Relaxed surfaces of Li7AlNb2O10 (P-1)

Miller indices refer to the conventional cell with roughly a = 5.1 Å, b = 5.1 Å, c = 7.8 Å, alpha = 109.0°, beta = 102.5°, gamma = 99.0°. A slab's termination, or an adsorbate's site, needn't be the most stable one. Unless it was free, the lattice is the bulk crystal's, which may come from another functional.

A (001) slab (4 Al, 28 Li, 8 Nb and 40 O atoms), relaxed in r2SCAN:
80
Lattice="6.5811 0 0 -0.1318 7.7425 0 0 0 28.9098" pbc="T T F"
Li 6.386 7.385 7.736
O 1.177 3.19 7.855
O 4.563 7.071 7.92
Li 5.897 2.692 8.239
Li 2.727 6.448 8.226
O 0.729 6.004 8.444
O 3.957 2.108 8.532
Li 1.936 1.7 8.919
Li 5.075 5.456 9.051
Nb 1.268 4.378 9.207
Nb 4.534 0.568 9.312
O 6.495 1.06 9.253
O 3.147 4.972 9.372
O 6.02 3.789 9.888
O 2.647 7.631 9.917
Li 3.974 3.326 10.204
Li 0.672 7.172 10.25
O 1.755 2.759 10.597
O 4.979 6.611 10.663
Al -0.035 2.199 10.906
Al 3.173 6.049 10.966
O 4.774 1.603 11.19
O 1.394 5.481 11.245
Li 5.819 4.925 11.634
Li 2.539 1.053 11.667
O 0.501 0.627 11.893
O 3.722 4.486 11.942
O 0.024 3.259 12.507
Nb 1.934 3.835 12.505
O 3.253 7.148 12.538
Nb 5.192 7.68 12.498
Li 4.635 2.824 13.113
Li 1.289 6.666 13.124
O 2.589 2.28 13.313
O 5.833 6.154 13.342
Li 0.617 1.658 13.735
Li 3.857 5.507 13.739
O 5.188 1.025 14.021
O 1.825 4.883 14.049
Li 3.27 0.522 14.403
Li 6.504 4.394 14.507
O 1.367 0.033 14.861
O 4.585 3.892 14.889
Li 2.575 3.258 15.175
Li 5.785 7.152 15.17
O 0.603 2.637 15.597
O 3.808 6.505 15.568
Li 5.138 2.092 15.797
Li 1.772 5.993 15.786
Nb 1.259 1.082 16.405
O 3.168 1.658 16.402
Nb 4.45 4.979 16.411
O 6.388 5.511 16.372
O 6.052 0.431 16.968
O 2.691 4.289 17.017
Li 0.653 3.864 17.243
Li 3.822 7.734 17.276
O 5 3.313 17.719
O 1.667 7.178 17.665
Al -0.112 6.61 17.943
Al 3.227 2.717 18.004
O 4.663 6.048 18.246
O 1.437 2.157 18.313
Li 5.8 1.591 18.705
Li 2.389 5.487 18.66
O 3.754 1.128 19.022
O 0.413 5.028 18.993
O -0.087 7.686 19.538
Nb 5.239 4.348 19.597
Nb 1.924 0.538 19.703
O 3.278 3.857 19.657
Li 4.566 7.203 19.859
Li 1.256 3.216 19.991
O 5.817 2.808 20.378
O 2.331 6.655 20.466
Li 3.876 2.225 20.671
Li 0.333 6.211 20.684
O 5.078 5.588 20.99
O 2.015 1.727 21.055
Li 3.256 5.274 21.174

A (001) slab (2 Al, 14 Li, 4 Nb and 20 O atoms), relaxed in r2SCAN with the first 15 atoms held:
40
Lattice="5.0383 0 0 0.8263 5.0566 0 0 0 28.4908" pbc="T T F"
Li 2.607 1.277 11.636
O 5.067 5.031 11.91
O 3.336 2.988 12.533
Nb 1.686 4.113 12.508
Li 4.948 1.773 13.116
O 1.626 0.54 13.328
Li 4.204 4.474 13.732
O 0.933 3.334 14.036
Li 2.541 2.181 14.455
O 4.149 1.029 14.874
Li 1.704 4.945 15.178
O 3.457 3.823 15.582
Li 5.173 2.59 15.794
Nb 3.396 0.25 16.402
O 1.746 1.375 16.376
Li 0.342 0.193 7.684
O 2.58 4.048 7.865
Li 4.209 2.988 8.231
O 0.819 1.781 8.378
Li 2.644 0.394 9.024
O 5.143 4.383 9.18
Nb 1.697 3.165 9.268
O 3.342 2.212 9.851
Li 4.975 0.955 10.279
O 2.657 4.645 10.576
Al 4.194 3.63 10.99
O 0.747 2.644 11.099
O 0.837 4.353 16.889
Li 2.526 3.028 17.355
O 4.311 1.704 17.6
Al 0.852 0.727 17.978
O 3.273 4.741 18.217
Li 5.148 3.359 18.783
O 1.728 2.111 18.973
O 5.023 0.036 19.499
Nb 3.352 1.082 19.677
Li 2.53 3.863 20.044
O 4.173 2.575 20.348
Li 0.798 1.433 20.71
O 2.382 0.369 21.019

A (1-13) slab (5 Al, 35 Li, 10 Nb and 50 O atoms), relaxed in r2SCAN:
100
Lattice="6.5811 0 0 -0.1815 13.1501 0 0 0 27.0873" pbc="T T F"
O 1.761 0.736 7.226
Nb 1.951 0.664 8.933
O 3.784 1.518 9.332
O 6.406 6.523 9.272
O 3.784 7.598 9.272
Li 5.52 8.459 9.293
Li 3.281 10.374 9.256
O 2.402 12.015 9.306
Li 5.768 2.07 9.408
O 5.03 3.953 9.351
Li 0.695 4.538 9.387
O 2.749 5.055 9.362
O 5.174 10.501 9.421
Li 0.405 11.495 9.393
Li 4.485 12.854 9.435
O 1.496 2.68 9.489
Li 1.893 6.816 9.477
O 0.069 0.169 9.556
Al 3.307 3.294 9.588
Nb 4.627 5.918 9.579
Li 3.768 7.943 11.35
Nb 5.207 10.439 11.3
Al 0.062 0.078 11.448
O 3.217 3.254 11.429
O 4.607 5.977 11.42
O 5.88 8.706 11.418
O 0.397 11.327 11.439
Li 2.416 11.969 11.37
O 1.818 0.717 11.507
Li 3.937 1.363 11.466
O 6.051 1.914 11.493
O 0.644 4.51 11.462
Li 2.607 5.221 11.496
Li -0.042 6.655 11.468
O 1.853 7.309 11.545
O 3.279 9.981 11.543
O 4.646 12.537 11.507
Nb 1.26 2.734 11.618
Li 5.196 3.91 11.635
Li 1.282 9.348 11.657
Nb 1.988 7.177 13.421
O 6.357 13.123 13.402
O 1.375 2.716 13.489
Li 3.307 3.355 13.544
Li 0.661 4.678 13.517
O 2.635 5.454 13.536
Li 4.686 5.989 13.486
O 3.736 8.104 13.544
Li 5.745 8.536 13.548
Al 3.216 9.93 13.544
O 5.005 10.546 13.469
Li 0.687 11.324 13.54
O 2.696 11.756 13.543
Li 1.927 0.721 13.602
O 3.979 1.256 13.551
Li 5.952 2.031 13.571
O 5.238 3.994 13.598
O 1.427 9.314 13.618
O 0.075 6.737 13.685
Nb 4.444 12.683 13.666
Li 5.15 10.511 15.43
Li 1.417 2.8 15.453
Nb 5.354 3.975 15.469
O 3.153 9.879 15.544
O 4.579 12.551 15.542
Li 0.074 0.055 15.62
Li 4.007 1.489 15.591
O 5.97 2.199 15.625
O 0.563 4.796 15.594
Li 2.676 5.347 15.622
O 4.795 5.993 15.58
Al -0.029 6.632 15.639
O 1.786 7.323 15.581
O 6.035 8.533 15.648
O 2.006 0.733 15.668
O 3.397 3.455 15.658
Li 4.015 7.891 15.717
O 0.552 11.154 15.67
Li 2.664 11.917 15.738
Nb 1.225 9.421 15.788
Nb 1.986 0.791 17.508
Al 3.306 3.415 17.499
O -0.037 6.541 17.532
O 5.118 4.029 17.598
Li 4.539 13.044 17.61
O 3.864 1.655 17.725
Li 5.918 2.171 17.7
O 1.583 2.757 17.736
Li 0.845 4.64 17.679
Li 1.947 7.006 17.652
Li 6.027 8.364 17.694
O 1.258 9.358 17.666
O 0.208 0.187 17.815
O 2.829 5.191 17.755
O 4.03 7.845 17.781
Li 3.151 9.486 17.832
Li 0.912 11.4 17.794
O 2.647 12.262 17.815
Nb 4.662 6.045 18.154
O 4.853 5.974 19.861

A (1-11) slab (3 Al, 21 Li, 6 Nb and 30 O atoms), relaxed in r2SCAN:
60
Lattice="6.5811 0 0 -0.0497 7.8183 0 0 0 26.5682" pbc="T T F"
O 0.488 5.629 7.372
Li 5.215 5.032 7.788
O 3.268 4.594 8.041
Nb 1.439 4.482 8.438
O 6.137 3.583 8.809
Li 0.393 6.955 8.806
Li 3.994 3.144 9.127
O 5.127 6.586 9.42
O 1.845 2.723 9.509
Li 3.441 5.703 9.718
Al 0.117 2.325 9.957
O 1.441 5.574 9.956
O 4.836 1.737 10.254
O 0.529 0.594 10.436
Li 5.99 4.971 10.48
Li 2.521 1.238 10.56
O 4.024 4.328 10.949
Nb 5.233 7.651 10.921
Li 1.983 3.913 11.302
O 0.015 3.214 11.578
Li 1.428 6.699 11.6
O 3.375 7.457 11.555
Nb 4.65 2.944 12.037
O 5.975 6.334 12.049
O 2.855 2.163 12.367
Li 4.045 5.642 12.53
Li 0.759 1.725 12.796
O 5.2 1.091 12.888
O 1.983 5.09 12.945
Al 3.397 0.593 13.284
Li 0.082 4.502 13.284
O 4.762 3.915 13.623
O 1.595 0.095 13.68
Li 5.986 7.279 13.772
Li 2.701 3.362 14.039
O 3.89 6.841 14.202
O 0.77 2.671 14.519
Nb 2.095 6.06 14.531
O 3.371 1.547 15.014
Li 5.317 2.306 14.968
O 0.149 5.79 14.99
Li 4.763 5.091 15.266
Nb 1.512 1.353 15.647
O 2.721 4.676 15.619
Li 4.224 7.767 16.009
O 6.266 0.592 16.132
Li 0.755 4.033 16.089
O 1.909 7.267 16.314
O 5.304 3.43 16.612
Al 0.047 6.679 16.611
Li 3.304 3.301 16.85
O 1.618 2.418 17.148
O 4.901 6.281 17.059
Li 2.751 5.86 17.441
Li 6.352 2.05 17.762
O 0.609 5.421 17.759
Nb 5.307 4.522 18.13
O 3.477 4.411 18.528
Li 1.53 3.972 18.78
O 6.257 3.376 19.196

A (12-1) slab (5 Al, 35 Li, 10 Nb and 50 O atoms), relaxed in r2SCAN:
100
Lattice="8.3202 0 0 -2.1526 10.4407 0 0 0 23.3998" pbc="T T F"
O 1.618 9.973 6.715
O 1.981 6.463 7.208
O -1.916 10.351 7.181
O 2.242 1.9 7.45
Li 4.2 2.349 7.432
Li 4.369 6.28 7.437
Nb 2.03 0.07 7.535
Li 0.068 2.384 7.474
O -0.15 4.249 7.535
Li 1.707 4.479 7.469
O 6.24 6.145 7.535
Li -0.161 6.232 7.51
O 3.991 8.41 7.505
Li 4.518 10.285 7.469
Li 6.274 8.055 7.569
Nb 2.135 8.253 7.56
O 6.242 2.363 7.66
O 4.416 4.23 7.674
Al 6.399 4.376 7.732
O -0.028 8.339 7.779
O -0.001 10.337 9.447
O 6.266 0.127 9.478
Li 0.148 4.199 9.499
O 2.165 4.227 9.522
Li 6.239 6.342 9.511
O 1.951 8.41 9.47
Nb 6.408 2 9.555
O -0.034 2.081 9.641
O 6.207 4.171 9.587
Nb 4.033 4.361 9.564
Al -0.055 8.349 9.619
Li 4.207 8.383 9.577
Li 0.084 0.052 9.687
Li 2.05 2.137 9.692
O 4.126 6.223 9.672
Li 2.097 6.327 9.703
O 6.362 8.378 9.727
O 4.237 2.173 9.768
O 0.022 6.465 9.767
Li 4.216 0.034 9.904
O -0.039 8.389 11.506
O 6.154 2.161 11.565
O 4.202 4.089 11.574
Li 6.271 4.221 11.605
O 4.264 8.422 11.633
Li 6.31 0.133 11.721
Li 0.065 2.16 11.7
Al 4.225 2.16 11.7
Li 2.14 4.187 11.679
O 0.053 4.333 11.676
Nb 0.165 6.187 11.696
Li 4.094 6.353 11.714
Li 2.204 8.408 11.686
Nb 6.133 8.575 11.703
O -2.076 10.428 11.724
Li 2.179 0.1 11.794
O 4.248 0.231 11.826
O 2.296 2.159 11.835
O 2.033 6.34 11.767
O 6.337 6.372 11.894
Li 4.234 4.287 13.496
O 4.213 2.148 13.631
O 6.275 8.297 13.632
Li 6.4 2.184 13.708
Li 0.046 4.268 13.713
O -0.065 6.384 13.673
Li 4.2 8.434 13.697
O 2.171 8.539 13.728
O 2.243 0.15 13.813
O 0.164 2.24 13.759
Nb 2.042 2.321 13.845
Li 2.091 6.378 13.823
Al 6.352 6.413 13.781
Nb 2.264 10.401 13.836
Li -0.018 0.121 13.901
O 6.285 0.094 13.878
O 2.184 4.194 13.922
O 4.346 6.352 13.93
Li 0.058 8.42 13.889
O 6.298 4.424 13.952
O 6.325 6.422 15.621
O 4.034 0.091 15.726
O 2.208 1.958 15.74
Al -0.102 10.385 15.667
Nb 4.162 6.508 15.84
Li 0.023 6.707 15.831
O 0.28 0.072 15.865
Li 0.062 1.937 15.925
O 6.208 2.421 15.95
Nb 6.42 4.251 15.865
Li 1.779 4.476 15.931
O 2.307 6.351 15.895
Li 6.458 8.53 15.89
O 0.057 8.616 15.865
Li 4.591 10.283 15.931
Li 4.25 1.972 15.968
Li 1.929 8.481 15.962
O -0.106 4.411 16.219
O 4.317 8.298 16.192
O 4.679 4.789 16.684
